Relaxed structures from a DFT study of these cases:
- a 2-atom Ti cluster on TiN(111), with a full layer of NH in the places of the next N
- a single Ti adatom on TiN(111), with a full layer of NH in the places of the next N
- a 3-atom Ti cluster on TiN(111), with a full layer of NH in the places of the next N

They can include metastable forms and reference structures, such as a clean host or a free molecule. Learned potentials proposed many of the starting structures, and made any amorphous part.

A slab (H12N48O12Ti49), relaxed in r2SCAN+rVV10 with the first 48 atoms held:
121
Lattice="10.3475 0 0 -5.1737 8.9612 0 0 0 28.9" pbc="T T F"
O 1.725 0 2
O 6.898 0 2
O -0.862 1.494 2
O 4.311 1.494 2
O 1.725 2.987 2
O 6.898 2.987 2
O -0.862 4.481 2
O 4.311 4.481 2
O -3.449 5.974 2
O 1.725 5.974 2
O -0.862 7.468 2
O 4.311 7.468 2
Ti 3.449 0 2.95
Ti 8.623 0 2.95
Ti 0.862 1.494 2.95
Ti 6.036 1.494 2.95
Ti -1.725 2.987 2.95
Ti 3.449 2.987 2.95
Ti 0.862 4.481 2.95
Ti 6.036 4.481 2.95
Ti -1.725 5.974 2.95
Ti 3.449 5.974 2.95
Ti -4.312 7.468 2.95
Ti 0.862 7.468 2.95
N 0 0 4.17
N 5.174 0 4.17
N 2.587 1.494 4.17
N 7.761 1.494 4.17
N 0 2.987 4.17
N 5.174 2.987 4.17
N -2.587 4.481 4.17
N 2.587 4.481 4.17
N 0 5.974 4.17
N 5.174 5.974 4.17
N -2.587 7.468 4.17
N 2.587 7.468 4.17
Ti 1.725 0 5.389
Ti 6.898 0 5.389
Ti -0.862 1.494 5.389
Ti 4.311 1.494 5.389
Ti 1.725 2.987 5.389
Ti 6.898 2.987 5.389
Ti -0.862 4.481 5.389
Ti 4.311 4.481 5.389
Ti -3.449 5.974 5.389
Ti 1.725 5.974 5.389
Ti -0.862 7.468 5.389
Ti 4.311 7.468 5.389
N 3.448 0.007 6.613
N 0.863 1.488 6.609
N 6.035 1.491 6.613
N 3.458 2.985 6.611
N 8.616 2.98 6.605
N 0.863 4.481 6.605
N 6.038 4.481 6.61
N -1.732 5.981 6.605
N 3.458 5.977 6.611
N -4.312 7.47 6.613
N 0.863 7.473 6.609
N 3.448 8.954 6.613
Ti -0.003 0.005 7.844
Ti 2.58 1.508 7.847
Ti 7.763 1.481 7.841
Ti -0.01 2.977 7.812
Ti 5.183 2.99 7.844
Ti -2.575 4.481 7.832
Ti 2.599 4.481 7.81
Ti -0.01 5.984 7.811
Ti 5.183 5.971 7.844
Ti -2.585 7.481 7.841
Ti 2.58 7.454 7.847
Ti -0.003 8.956 7.844
N 1.721 2.982 9.031
N -0.887 4.481 9.009
N 1.721 5.98 9.031
N 1.725 0.006 9.066
N -0.852 1.498 9.063
N 4.309 1.502 9.065
N 6.908 2.988 9.057
N 4.306 4.481 9.063
N -3.44 5.974 9.057
N -0.852 7.464 9.063
N 4.309 7.459 9.065
N 1.725 8.955 9.066
Ti 0.838 4.481 10.059
Ti 8.589 2.986 10.238
Ti -1.758 5.975 10.238
Ti 3.458 0 10.288
Ti 8.632 0.001 10.288
Ti 0.878 1.472 10.298
Ti 6.039 1.493 10.29
Ti 3.458 3 10.306
Ti 6.042 4.481 10.288
Ti 3.458 5.962 10.305
Ti -4.308 7.47 10.29
Ti 0.879 7.49 10.299
N 0.012 0.006 11.373
N 2.606 1.486 11.361
N 7.783 1.509 11.368
N 5.181 2.988 11.365
N -2.559 4.481 11.358
N 2.532 4.481 11.418
N 5.181 5.973 11.365
N -2.565 7.453 11.367
N 2.606 7.476 11.361
N 0.012 8.955 11.373
N 0.123 3.039 11.552
N 0.123 5.922 11.552
H -0.619 2.77 12.21
H -0.619 6.191 12.21
H 5.168 0.006 12.387
H 2.58 1.494 12.375
H 7.693 1.48 12.379
H 5.138 3.007 12.379
H 7.711 4.479 12.371
H 5.139 5.956 12.379
H -2.654 7.48 12.378
H 2.58 7.468 12.375
H 5.168 8.956 12.387
Ti 1.115 4.481 12.54
H 1.345 4.481 14.315

A slab (H12N48O12Ti49), relaxed in RPBE with the first 48 atoms held:
121
Lattice="10.3475 0 0 -5.1737 8.9612 0 0 0 28.9" pbc="T T F"
O 1.725 0 2
O 6.898 0 2
O -0.862 1.494 2
O 4.311 1.494 2
O 1.725 2.987 2
O 6.898 2.987 2
O -0.862 4.481 2
O 4.311 4.481 2
O -3.449 5.974 2
O 1.725 5.974 2
O -0.862 7.468 2
O 4.311 7.468 2
Ti 3.449 0 2.95
Ti 8.623 0 2.95
Ti 0.862 1.494 2.95
Ti 6.036 1.494 2.95
Ti -1.725 2.987 2.95
Ti 3.449 2.987 2.95
Ti 0.862 4.481 2.95
Ti 6.036 4.481 2.95
Ti -1.725 5.974 2.95
Ti 3.449 5.974 2.95
Ti -4.312 7.468 2.95
Ti 0.862 7.468 2.95
N 0 0 4.17
N 5.174 0 4.17
N 2.587 1.494 4.17
N 7.761 1.494 4.17
N 0 2.987 4.17
N 5.174 2.987 4.17
N -2.587 4.481 4.17
N 2.587 4.481 4.17
N 0 5.974 4.17
N 5.174 5.974 4.17
N -2.587 7.468 4.17
N 2.587 7.468 4.17
Ti 1.725 0 5.389
Ti 6.898 0 5.389
Ti -0.862 1.494 5.389
Ti 4.311 1.494 5.389
Ti 1.725 2.987 5.389
Ti 6.898 2.987 5.389
Ti -0.862 4.481 5.389
Ti 4.311 4.481 5.389
Ti -3.449 5.974 5.389
Ti 1.725 5.974 5.389
Ti -0.862 7.468 5.389
Ti 4.311 7.468 5.389
N 3.448 0.008 6.644
N 0.862 1.488 6.641
N 6.035 1.491 6.644
N 3.457 2.985 6.642
N 8.616 2.979 6.636
N 0.863 4.481 6.636
N 6.038 4.481 6.64
N -1.731 5.982 6.636
N 3.458 5.976 6.642
N -4.312 7.47 6.644
N 0.862 7.474 6.641
N 3.448 8.954 6.644
Ti 10.342 0.004 7.899
Ti 2.579 1.51 7.902
Ti 7.762 1.477 7.893
Ti -0.01 2.977 7.865
Ti 5.184 2.99 7.897
Ti -2.573 4.481 7.882
Ti 2.599 4.481 7.866
Ti -0.011 5.984 7.865
Ti 5.184 5.971 7.897
Ti -2.585 7.484 7.893
Ti 2.579 7.452 7.902
Ti -0.005 8.958 7.899
N 1.723 0.008 9.139
N -0.852 1.499 9.135
N 4.308 1.503 9.137
N 1.718 2.986 9.106
N 6.908 2.988 9.127
N -0.883 4.481 9.084
N 4.305 4.481 9.133
N -3.439 5.974 9.127
N 1.718 5.976 9.106
N -0.852 7.463 9.135
N 4.308 7.459 9.137
N 1.723 8.953 9.139
Ti 0.837 4.481 10.164
Ti 8.582 2.986 10.326
Ti -1.765 5.975 10.326
Ti 8.631 0.003 10.377
Ti 0.878 1.472 10.397
Ti 6.037 1.492 10.38
Ti 3.459 2.996 10.393
Ti 6.037 4.481 10.375
Ti 3.459 5.966 10.393
Ti -4.311 7.47 10.38
Ti 0.878 7.49 10.397
Ti -1.716 8.958 10.377
N 0.012 0.005 11.492
N 2.61 1.483 11.478
N 7.782 1.512 11.485
N 5.179 2.988 11.482
N -2.56 4.481 11.474
N 2.533 4.481 11.544
N 5.179 5.973 11.482
N -2.565 7.45 11.485
N 2.61 7.479 11.478
N 0.012 8.956 11.492
N 0.134 3.035 11.694
N 0.134 5.926 11.693
H -0.644 2.788 12.326
H -0.644 6.173 12.327
H 5.171 0.004 12.512
H 2.594 1.489 12.498
H 7.696 1.483 12.502
H 5.143 3.005 12.502
H 7.701 4.481 12.491
H 5.143 5.956 12.502
H -2.651 7.478 12.502
H 2.594 7.473 12.498
H 5.171 8.957 12.512
Ti 1.13 4.481 12.694
H 1.391 4.481 14.484

A slab (H12N48O12Ti49), relaxed in PBEsol with the first 48 atoms held:
121
Lattice="10.3475 0 0 -5.1737 8.9612 0 0 0 28.9" pbc="T T F"
O 1.725 0 2
O 6.898 0 2
O -0.862 1.494 2
O 4.311 1.494 2
O 1.725 2.987 2
O 6.898 2.987 2
O -0.862 4.481 2
O 4.311 4.481 2
O -3.449 5.974 2
O 1.725 5.974 2
O -0.862 7.468 2
O 4.311 7.468 2
Ti 3.449 0 2.95
Ti 8.623 0 2.95
Ti 0.862 1.494 2.95
Ti 6.036 1.494 2.95
Ti -1.725 2.987 2.95
Ti 3.449 2.987 2.95
Ti 0.862 4.481 2.95
Ti 6.036 4.481 2.95
Ti -1.725 5.974 2.95
Ti 3.449 5.974 2.95
Ti -4.312 7.468 2.95
Ti 0.862 7.468 2.95
N 0 0 4.17
N 5.174 0 4.17
N 2.587 1.494 4.17
N 7.761 1.494 4.17
N 0 2.987 4.17
N 5.174 2.987 4.17
N -2.587 4.481 4.17
N 2.587 4.481 4.17
N 0 5.974 4.17
N 5.174 5.974 4.17
N -2.587 7.468 4.17
N 2.587 7.468 4.17
Ti 1.725 0 5.389
Ti 6.898 0 5.389
Ti -0.862 1.494 5.389
Ti 4.311 1.494 5.389
Ti 1.725 2.987 5.389
Ti 6.898 2.987 5.389
Ti -0.862 4.481 5.389
Ti 4.311 4.481 5.389
Ti -3.449 5.974 5.389
Ti 1.725 5.974 5.389
Ti -0.862 7.468 5.389
Ti 4.311 7.468 5.389
N 3.449 0.007 6.598
N 0.863 1.487 6.595
N 6.035 1.492 6.599
N 3.458 2.984 6.597
N 8.615 2.98 6.591
N 0.863 4.481 6.59
N 6.036 4.481 6.594
N -1.732 5.982 6.591
N 3.458 5.978 6.597
N -4.312 7.47 6.599
N 0.863 7.475 6.595
N 3.448 8.955 6.598
Ti 10.343 0.004 7.823
Ti 2.581 1.506 7.825
Ti 7.762 1.479 7.818
Ti -0.011 2.975 7.787
Ti 5.183 2.991 7.822
Ti -2.578 4.481 7.807
Ti 2.6 4.481 7.787
Ti -0.011 5.987 7.787
Ti 5.183 5.971 7.822
Ti -2.585 7.483 7.818
Ti 2.581 7.455 7.825
Ti -0.004 8.958 7.823
N 1.724 0.007 9.033
N -0.853 1.498 9.03
N 4.309 1.502 9.032
N 1.72 2.983 8.997
N 6.908 2.988 9.022
N -0.887 4.481 8.976
N 4.306 4.481 9.028
N -3.44 5.974 9.022
N 1.72 5.979 8.997
N -0.853 7.463 9.03
N 4.309 7.459 9.032
N 1.724 8.954 9.033
Ti 0.836 4.481 10.018
Ti 8.632 0.002 10.242
Ti 6.038 1.493 10.241
Ti 8.584 2.986 10.191
Ti 6.037 4.481 10.239
Ti -1.764 5.976 10.191
Ti -4.31 7.469 10.241
Ti -1.716 8.959 10.242
Ti 0.88 1.471 10.253
Ti 3.46 2.996 10.254
Ti 3.46 5.966 10.254
Ti 0.88 7.491 10.253
N 0.013 0.006 11.328
N 2.606 1.485 11.316
N 7.785 1.514 11.325
N 5.179 2.989 11.32
N -2.558 4.481 11.313
N 5.179 5.973 11.32
N -2.563 7.448 11.325
N 2.606 7.476 11.316
N 0.013 8.955 11.328
N 2.525 4.481 11.371
N 0.13 3.045 11.503
N 0.13 5.917 11.502
H -0.652 2.794 12.14
H -0.652 6.167 12.141
H 2.582 1.502 12.339
H 7.686 1.481 12.344
H 5.133 3.007 12.343
H 7.695 4.481 12.333
H 5.133 5.955 12.343
H -2.661 7.48 12.344
H 2.582 7.459 12.339
H 5.171 0.004 12.351
H 5.171 8.957 12.351
Ti 1.116 4.481 12.493
H 1.381 4.482 14.266

A slab (H12N48O12Ti50, net moment 1.4 μB), relaxed in r2SCAN+rVV10 with the first 48 atoms held:
122
Lattice="10.3475 0 0 -5.1737 8.9612 0 0 0 28.9" pbc="T T F"
O 1.725 0 2
O 6.898 0 2
O -0.862 1.494 2
O 4.311 1.494 2
O 1.725 2.987 2
O 6.898 2.987 2
O -0.862 4.481 2
O 4.311 4.481 2
O -3.449 5.974 2
O 1.725 5.974 2
O -0.862 7.468 2
O 4.311 7.468 2
Ti 3.449 0 2.95
Ti 8.623 0 2.95
Ti 0.862 1.494 2.95
Ti 6.036 1.494 2.95
Ti -1.725 2.987 2.95
Ti 3.449 2.987 2.95
Ti 0.862 4.481 2.95
Ti 6.036 4.481 2.95
Ti -1.725 5.974 2.95
Ti 3.449 5.974 2.95
Ti -4.312 7.468 2.95
Ti 0.862 7.468 2.95
N 0 0 4.17
N 5.174 0 4.17
N 2.587 1.494 4.17
N 7.761 1.494 4.17
N 0 2.987 4.17
N 5.174 2.987 4.17
N -2.587 4.481 4.17
N 2.587 4.481 4.17
N 0 5.974 4.17
N 5.174 5.974 4.17
N -2.587 7.468 4.17
N 2.587 7.468 4.17
Ti 1.725 0 5.389
Ti 6.898 0 5.389
Ti -0.862 1.494 5.389
Ti 4.311 1.494 5.389
Ti 1.725 2.987 5.389
Ti 6.898 2.987 5.389
Ti -0.862 4.481 5.389
Ti 4.311 4.481 5.389
Ti -3.449 5.974 5.389
Ti 1.725 5.974 5.389
Ti -0.862 7.468 5.389
Ti 4.311 7.468 5.389
N 3.446 0 6.616
N 8.625 0 6.613
N 0.863 1.5 6.611
N 6.037 1.492 6.613
N -1.723 2.987 6.611
N 3.448 2.986 6.612
N 0.862 4.489 6.613
N 6.036 4.472 6.613
N -1.726 5.975 6.612
N 3.451 5.974 6.611
N 0.863 7.469 6.614
N 6.036 7.461 6.612
Ti 0.012 -0.001 7.831
Ti 5.173 -0.001 7.833
Ti 2.586 1.498 7.843
Ti 7.767 1.498 7.836
Ti -0.002 3.002 7.844
Ti 5.166 2.976 7.842
Ti -2.582 4.482 7.836
Ti 2.592 4.478 7.836
Ti -0.007 5.984 7.842
Ti 5.171 5.958 7.845
Ti -2.588 7.462 7.843
Ti 2.594 7.462 7.836
N 1.717 -0.001 9.033
N 6.908 0 9.04
N 4.303 1.498 9.047
N -0.87 7.463 9.046
N -0.847 1.492 9.054
N 1.722 3.004 9.051
N 6.897 2.971 9.054
N -0.868 4.48 9.051
N 4.305 4.48 9.051
N 1.724 5.99 9.054
N 6.896 5.956 9.051
N 4.326 7.468 9.054
Ti 0.849 1.499 10.247
Ti 0.869 4.487 10.247
Ti 6.043 4.473 10.247
Ti 6.022 7.461 10.247
Ti -1.754 8.96 10.195
Ti 8.643 0 10.28
Ti 6.057 1.448 10.273
Ti -1.72 2.979 10.287
Ti 3.422 3.05 10.252
Ti -1.752 5.91 10.251
Ti 3.454 5.982 10.288
Ti 0.883 7.512 10.274
N 0.024 0 11.363
N 7.782 1.486 11.361
N 0.01 2.997 11.363
N 2.577 4.502 11.374
N 7.751 4.458 11.374
N 5.184 5.963 11.363
N 2.608 7.474 11.361
N 5.202 -0.001 11.466
N 2.619 1.506 11.513
N 5.155 2.939 11.523
N -0.019 6.021 11.523
N -2.555 7.454 11.512
H 1.907 1.518 12.257
H 5.468 3.545 12.295
H 0.295 5.416 12.295
H -3.266 7.444 12.256
H 10.273 0.001 12.374
H 7.766 1.472 12.376
H -0.043 2.97 12.378
H 2.592 4.501 12.391
H 7.764 4.461 12.39
H 5.131 5.992 12.378
H 2.591 7.492 12.376
Ti 4.315 1.405 12.461
Ti -0.859 7.555 12.461
H -1.053 8.96 13.802

A slab (H12N48O12Ti50), relaxed in RPBE with the first 48 atoms held:
122
Lattice="10.3475 0 0 -5.1737 8.9612 0 0 0 28.9" pbc="T T F"
O 1.725 0 2
O 6.898 0 2
O -0.862 1.494 2
O 4.311 1.494 2
O 1.725 2.987 2
O 6.898 2.987 2
O -0.862 4.481 2
O 4.311 4.481 2
O -3.449 5.974 2
O 1.725 5.974 2
O -0.862 7.468 2
O 4.311 7.468 2
Ti 3.449 0 2.95
Ti 8.623 0 2.95
Ti 0.862 1.494 2.95
Ti 6.036 1.494 2.95
Ti -1.725 2.987 2.95
Ti 3.449 2.987 2.95
Ti 0.862 4.481 2.95
Ti 6.036 4.481 2.95
Ti -1.725 5.974 2.95
Ti 3.449 5.974 2.95
Ti -4.312 7.468 2.95
Ti 0.862 7.468 2.95
N 0 0 4.17
N 5.174 0 4.17
N 2.587 1.494 4.17
N 7.761 1.494 4.17
N 0 2.987 4.17
N 5.174 2.987 4.17
N -2.587 4.481 4.17
N 2.587 4.481 4.17
N 0 5.974 4.17
N 5.174 5.974 4.17
N -2.587 7.468 4.17
N 2.587 7.468 4.17
Ti 1.725 0 5.389
Ti 6.898 0 5.389
Ti -0.862 1.494 5.389
Ti 4.311 1.494 5.389
Ti 1.725 2.987 5.389
Ti 6.898 2.987 5.389
Ti -0.862 4.481 5.389
Ti 4.311 4.481 5.389
Ti -3.449 5.974 5.389
Ti 1.725 5.974 5.389
Ti -0.862 7.468 5.389
Ti 4.311 7.468 5.389
N 8.621 0 6.644
N 0.863 1.499 6.645
N 6.039 1.493 6.647
N -1.723 2.99 6.643
N 3.451 2.984 6.644
N 0.864 4.488 6.645
N 6.038 4.474 6.645
N -1.723 5.977 6.644
N 3.451 5.972 6.643
N 0.865 7.469 6.647
N 6.036 7.462 6.645
N 3.446 0 6.65
Ti 0.004 0 7.88
Ti 5.178 0 7.885
Ti 2.584 1.503 7.899
Ti 7.778 1.504 7.887
Ti -0.004 3.005 7.899
Ti 5.169 2.982 7.898
Ti -2.579 4.485 7.889
Ti 2.595 4.477 7.889
Ti -0.005 5.98 7.898
Ti 5.17 5.957 7.899
Ti -2.59 7.459 7.899
Ti 2.604 7.457 7.887
N 1.721 0 9.107
N 6.898 0 9.117
N -0.847 1.491 9.126
N 4.303 1.495 9.109
N 1.726 3.002 9.127
N 6.895 2.969 9.129
N -0.867 4.484 9.127
N 4.307 4.478 9.127
N 1.721 5.992 9.129
N 6.9 5.96 9.127
N -0.871 7.467 9.109
N 4.326 7.47 9.126
Ti 3.433 0 10.306
Ti 0.84 1.496 10.334
Ti 0.88 4.471 10.335
Ti 6.053 4.49 10.335
Ti 6.014 7.465 10.334
Ti 8.631 0 10.373
Ti 6.035 1.455 10.386
Ti -1.723 2.984 10.373
Ti 3.434 3.043 10.355
Ti -1.74 5.919 10.355
Ti 3.451 5.978 10.373
Ti 0.861 7.506 10.386
N 0.017 0 11.48
N 7.782 1.488 11.477
N 0.01 2.995 11.484
N 2.579 4.499 11.494
N 7.753 4.462 11.495
N 5.184 5.967 11.484
N 2.609 7.473 11.477
N 5.222 0 11.598
N 2.618 1.505 11.65
N 5.155 2.945 11.682
N -0.019 6.017 11.682
N -2.556 7.456 11.65
H 1.874 1.535 12.367
H 5.47 3.598 12.42
H 0.297 5.363 12.418
H -3.3 7.427 12.367
H 10.278 0 12.499
H 7.782 1.481 12.498
H -0.052 2.965 12.505
H 2.593 4.506 12.516
H 7.766 4.455 12.516
H 5.122 5.997 12.505
H 2.609 7.479 12.498
Ti 4.319 1.393 12.587
Ti -0.854 7.569 12.588
H 4.216 0.002 13.999

A slab (H12N48O12Ti50), relaxed in PBEsol with the first 48 atoms held:
122
Lattice="10.3475 0 0 -5.1737 8.9612 0 0 0 28.9" pbc="T T F"
O 1.725 0 2
O 6.898 0 2
O -0.862 1.494 2
O 4.311 1.494 2
O 1.725 2.987 2
O 6.898 2.987 2
O -0.862 4.481 2
O 4.311 4.481 2
O -3.449 5.974 2
O 1.725 5.974 2
O -0.862 7.468 2
O 4.311 7.468 2
Ti 3.449 0 2.95
Ti 8.623 0 2.95
Ti 0.862 1.494 2.95
Ti 6.036 1.494 2.95
Ti -1.725 2.987 2.95
Ti 3.449 2.987 2.95
Ti 0.862 4.481 2.95
Ti 6.036 4.481 2.95
Ti -1.725 5.974 2.95
Ti 3.449 5.974 2.95
Ti -4.312 7.468 2.95
Ti 0.862 7.468 2.95
N 0 0 4.17
N 5.174 0 4.17
N 2.587 1.494 4.17
N 7.761 1.494 4.17
N 0 2.987 4.17
N 5.174 2.987 4.17
N -2.587 4.481 4.17
N 2.587 4.481 4.17
N 0 5.974 4.17
N 5.174 5.974 4.17
N -2.587 7.468 4.17
N 2.587 7.468 4.17
Ti 1.725 0 5.389
Ti 6.898 0 5.389
Ti -0.862 1.494 5.389
Ti 4.311 1.494 5.389
Ti 1.725 2.987 5.389
Ti 6.898 2.987 5.389
Ti -0.862 4.481 5.389
Ti 4.311 4.481 5.389
Ti -3.449 5.974 5.389
Ti 1.725 5.974 5.389
Ti -0.862 7.468 5.389
Ti 4.311 7.468 5.389
N 3.446 0 6.605
N 8.621 0 6.599
N 0.862 1.499 6.601
N 6.039 1.494 6.603
N -1.723 2.99 6.598
N 3.451 2.985 6.599
N 0.864 4.487 6.601
N 6.038 4.475 6.601
N -1.723 5.977 6.599
N 3.451 5.972 6.598
N 0.866 7.468 6.603
N 6.036 7.462 6.601
Ti 0.003 0 7.807
Ti 5.176 0 7.809
Ti 2.585 1.502 7.823
Ti 7.776 1.502 7.812
Ti -0.004 3.002 7.825
Ti 5.17 2.983 7.821
Ti -2.579 4.483 7.815
Ti 2.594 4.479 7.815
Ti -0.004 5.979 7.821
Ti 5.17 5.959 7.824
Ti -2.589 7.459 7.823
Ti 2.603 7.459 7.812
N 1.718 0 9
N 6.905 0 9.008
N -0.847 1.492 9.023
N 4.304 1.499 8.998
N 1.724 3.004 9.021
N 6.897 2.971 9.024
N -0.866 4.481 9.021
N 4.308 4.48 9.021
N 1.723 5.99 9.024
N 6.897 5.957 9.02
N -0.87 7.463 8.998
N 4.327 7.469 9.022
Ti 3.433 0 10.16
Ti 8.635 0 10.235
Ti 0.844 1.498 10.203
Ti 6.043 1.454 10.239
Ti -1.722 2.982 10.237
Ti 3.432 3.043 10.212
Ti 0.876 4.474 10.204
Ti 6.05 4.488 10.204
Ti -1.742 5.919 10.212
Ti 3.452 5.98 10.237
Ti 0.869 7.508 10.239
Ti 6.018 7.464 10.203
N 0.021 0 11.325
N 7.78 1.488 11.316
N 0.012 2.997 11.329
N 2.579 4.497 11.334
N 7.752 4.464 11.334
N 5.185 5.965 11.329
N 2.606 7.474 11.316
N 5.219 0 11.413
N 2.621 1.5 11.459
N 5.15 2.937 11.494
N -0.024 6.025 11.494
N -2.553 7.461 11.459
H 1.864 1.511 12.174
H 5.482 3.608 12.216
H 0.308 5.354 12.217
H -3.31 7.451 12.174
H 10.263 0 12.344
H 7.766 1.475 12.339
H 2.592 7.486 12.34
Ti 4.316 1.387 12.378
H -0.059 2.96 12.351
H -2.574 4.465 12.358
H 2.601 4.497 12.358
H 5.115 6.002 12.351
Ti -0.858 7.574 12.378
H 4.185 0.001 13.755

A slab (H12N48O12Ti51), relaxed in r2SCAN+rVV10 with the first 48 atoms held:
123
Lattice="10.3475 0 0 -5.1737 8.9612 0 0 0 28.9" pbc="T T F"
O 1.725 0 2
O 6.898 0 2
O -0.862 1.494 2
O 4.311 1.494 2
O 1.725 2.987 2
O 6.898 2.987 2
O -0.862 4.481 2
O 4.311 4.481 2
O -3.449 5.974 2
O 1.725 5.974 2
O -0.862 7.468 2
O 4.311 7.468 2
Ti 3.449 0 2.95
Ti 8.623 0 2.95
Ti 0.862 1.494 2.95
Ti 6.036 1.494 2.95
Ti -1.725 2.987 2.95
Ti 3.449 2.987 2.95
Ti 0.862 4.481 2.95
Ti 6.036 4.481 2.95
Ti -1.725 5.974 2.95
Ti 3.449 5.974 2.95
Ti -4.312 7.468 2.95
Ti 0.862 7.468 2.95
N 0 0 4.17
N 5.174 0 4.17
N 2.587 1.494 4.17
N 7.761 1.494 4.17
N 0 2.987 4.17
N 5.174 2.987 4.17
N -2.587 4.481 4.17
N 2.587 4.481 4.17
N 0 5.974 4.17
N 5.174 5.974 4.17
N -2.587 7.468 4.17
N 2.587 7.468 4.17
Ti 1.725 0 5.389
Ti 6.898 0 5.389
Ti -0.862 1.494 5.389
Ti 4.311 1.494 5.389
Ti 1.725 2.987 5.389
Ti 6.898 2.987 5.389
Ti -0.862 4.481 5.389
Ti 4.311 4.481 5.389
Ti -3.449 5.974 5.389
Ti 1.725 5.974 5.389
Ti -0.862 7.468 5.389
Ti 4.311 7.468 5.389
N 3.45 0.001 6.61
N 0.861 1.491 6.613
N 6.034 1.496 6.613
N 3.451 2.989 6.609
N 8.621 2.987 6.61
N 0.863 4.481 6.611
N 6.033 4.48 6.609
N -1.723 5.973 6.613
N 3.448 5.976 6.615
N 0.864 7.467 6.611
N 6.034 7.467 6.61
N 3.449 8.96 6.61
Ti 2.598 1.493 7.827
Ti 7.767 1.5 7.83
Ti -0.012 2.992 7.822
Ti 5.172 2.991 7.836
Ti 2.582 4.47 7.827
Ti 7.754 4.471 7.826
Ti 0.003 5.975 7.832
Ti 5.186 5.973 7.827
Ti -2.586 7.48 7.822
Ti 2.58 7.48 7.837
Ti -0.009 8.958 7.83
Ti 5.171 8.958 7.832
N 6.881 0.03 9.038
N 9.466 1.482 9.05
N 1.71 2.959 9.04
N -0.843 4.47 9.049
N 4.316 4.473 9.024
N -3.418 5.973 9.041
N 1.711 5.976 9.026
N -0.843 7.478 9.05
N 4.316 7.48 9.026
N -3.45 8.939 9.049
N 4.291 1.508 9.056
N 6.896 3.012 9.056
Ti 3.45 5.973 10.137
Ti 0.849 1.474 10.24
Ti 6.03 1.504 10.236
Ti -1.701 5.976 10.24
Ti -1.724 2.987 10.29
Ti 3.399 2.99 10.291
Ti 0.903 4.437 10.285
Ti 6.058 4.525 10.291
Ti 6.053 7.41 10.284
Ti 0.9 7.518 10.287
Ti -1.724 8.959 10.29
Ti 3.387 8.955 10.286
N 5.167 0.029 11.36
N 2.559 1.475 11.357
N 7.738 1.514 11.36
N -0.005 2.957 11.355
N -2.558 4.495 11.357
N -2.558 7.457 11.355
N 5.142 3.041 11.526
N 2.566 4.482 11.484
N 0.067 5.976 11.453
N 5.183 5.993 11.484
N 2.581 7.478 11.504
N 5.138 8.904 11.453
H 0.238 0.434 12.312
H 5.494 2.435 12.278
H -0.496 5.985 12.311
H 2.553 1.481 12.372
H 7.777 1.466 12.374
H 0.021 2.987 12.37
H -2.558 4.505 12.373
Ti 4.248 4.591 12.428
H -2.597 7.449 12.37
H 0.016 8.934 12.374
Ti 1.79 5.982 12.517
Ti 4.271 7.415 12.516
H 3.506 5.874 13.632
H 0.897 6.028 14.056
H 4.677 8.212 14.056

A slab (H12N48O12Ti51), relaxed in RPBE with the first 48 atoms held:
123
Lattice="10.3475 0 0 -5.1737 8.9612 0 0 0 28.9" pbc="T T F"
O 1.725 0 2
O 6.898 0 2
O -0.862 1.494 2
O 4.311 1.494 2
O 1.725 2.987 2
O 6.898 2.987 2
O -0.862 4.481 2
O 4.311 4.481 2
O -3.449 5.974 2
O 1.725 5.974 2
O -0.862 7.468 2
O 4.311 7.468 2
Ti 3.449 0 2.95
Ti 8.623 0 2.95
Ti 0.862 1.494 2.95
Ti 6.036 1.494 2.95
Ti -1.725 2.987 2.95
Ti 3.449 2.987 2.95
Ti 0.862 4.481 2.95
Ti 6.036 4.481 2.95
Ti -1.725 5.974 2.95
Ti 3.449 5.974 2.95
Ti -4.312 7.468 2.95
Ti 0.862 7.468 2.95
N 0 0 4.17
N 5.174 0 4.17
N 2.587 1.494 4.17
N 7.761 1.494 4.17
N 0 2.987 4.17
N 5.174 2.987 4.17
N -2.587 4.481 4.17
N 2.587 4.481 4.17
N 0 5.974 4.17
N 5.174 5.974 4.17
N -2.587 7.468 4.17
N 2.587 7.468 4.17
Ti 1.725 0 5.389
Ti 6.898 0 5.389
Ti -0.862 1.494 5.389
Ti 4.311 1.494 5.389
Ti 1.725 2.987 5.389
Ti 6.898 2.987 5.389
Ti -0.862 4.481 5.389
Ti 4.311 4.481 5.389
Ti -3.449 5.974 5.389
Ti 1.725 5.974 5.389
Ti -0.862 7.468 5.389
Ti 4.311 7.468 5.389
N 3.45 0.001 6.644
N 0.861 1.491 6.646
N 6.034 1.498 6.646
N 3.45 2.99 6.641
N 8.622 2.987 6.644
N 0.864 4.482 6.642
N 6.034 4.481 6.641
N -1.722 5.974 6.646
N 3.448 5.976 6.649
N 0.864 7.469 6.643
N 6.034 7.467 6.643
N 3.448 8.96 6.643
Ti 5.166 0 7.886
Ti 2.596 1.494 7.881
Ti 7.765 1.501 7.886
Ti -0.01 2.991 7.878
Ti 5.171 2.993 7.893
Ti 2.582 4.471 7.884
Ti 7.756 4.473 7.881
Ti 0.005 5.976 7.889
Ti 5.185 5.974 7.884
Ti -2.585 7.479 7.877
Ti 2.58 7.48 7.893
Ti 5.17 8.958 7.889
N 6.883 0.026 9.114
N 4.292 1.51 9.129
N 9.467 1.48 9.123
N 1.712 2.963 9.117
N 6.894 3.013 9.128
N -0.841 4.473 9.121
N 4.314 4.477 9.101
N -3.422 5.973 9.117
N 1.715 5.977 9.104
N -0.841 7.476 9.123
N 4.314 7.477 9.104
N -3.453 8.939 9.121
Ti 3.449 5.974 10.242
Ti 0.853 1.481 10.33
Ti 6.034 1.498 10.325
Ti -1.709 5.976 10.33
Ti -1.723 2.987 10.376
Ti 3.405 2.989 10.386
Ti 0.902 4.442 10.381
Ti 6.056 4.52 10.386
Ti 6.05 7.415 10.381
Ti 0.897 7.514 10.385
Ti -1.725 8.959 10.376
Ti 3.392 8.955 10.385
N 5.166 0.029 11.478
N 2.561 1.475 11.475
N 7.739 1.515 11.478
N -0.006 2.959 11.472
N -2.558 4.494 11.475
N -2.559 7.458 11.472
N 2.565 4.478 11.617
N 0.059 5.977 11.583
N 5.187 5.992 11.616
N 2.578 7.483 11.641
N 5.142 8.912 11.583
N 5.146 3.036 11.66
H 0.251 0.449 12.44
H 5.505 2.415 12.403
H -0.514 5.982 12.44
H 2.556 1.474 12.496
H 7.772 1.48 12.498
H 0.014 2.982 12.492
H -2.555 4.498 12.496
H -2.59 7.453 12.492
H 0.006 8.945 12.498
Ti 4.251 4.585 12.57
Ti 1.78 5.98 12.663
Ti 4.279 7.423 12.663
H 3.511 5.868 13.807
H 0.872 5.999 14.217
H 4.716 8.219 14.218
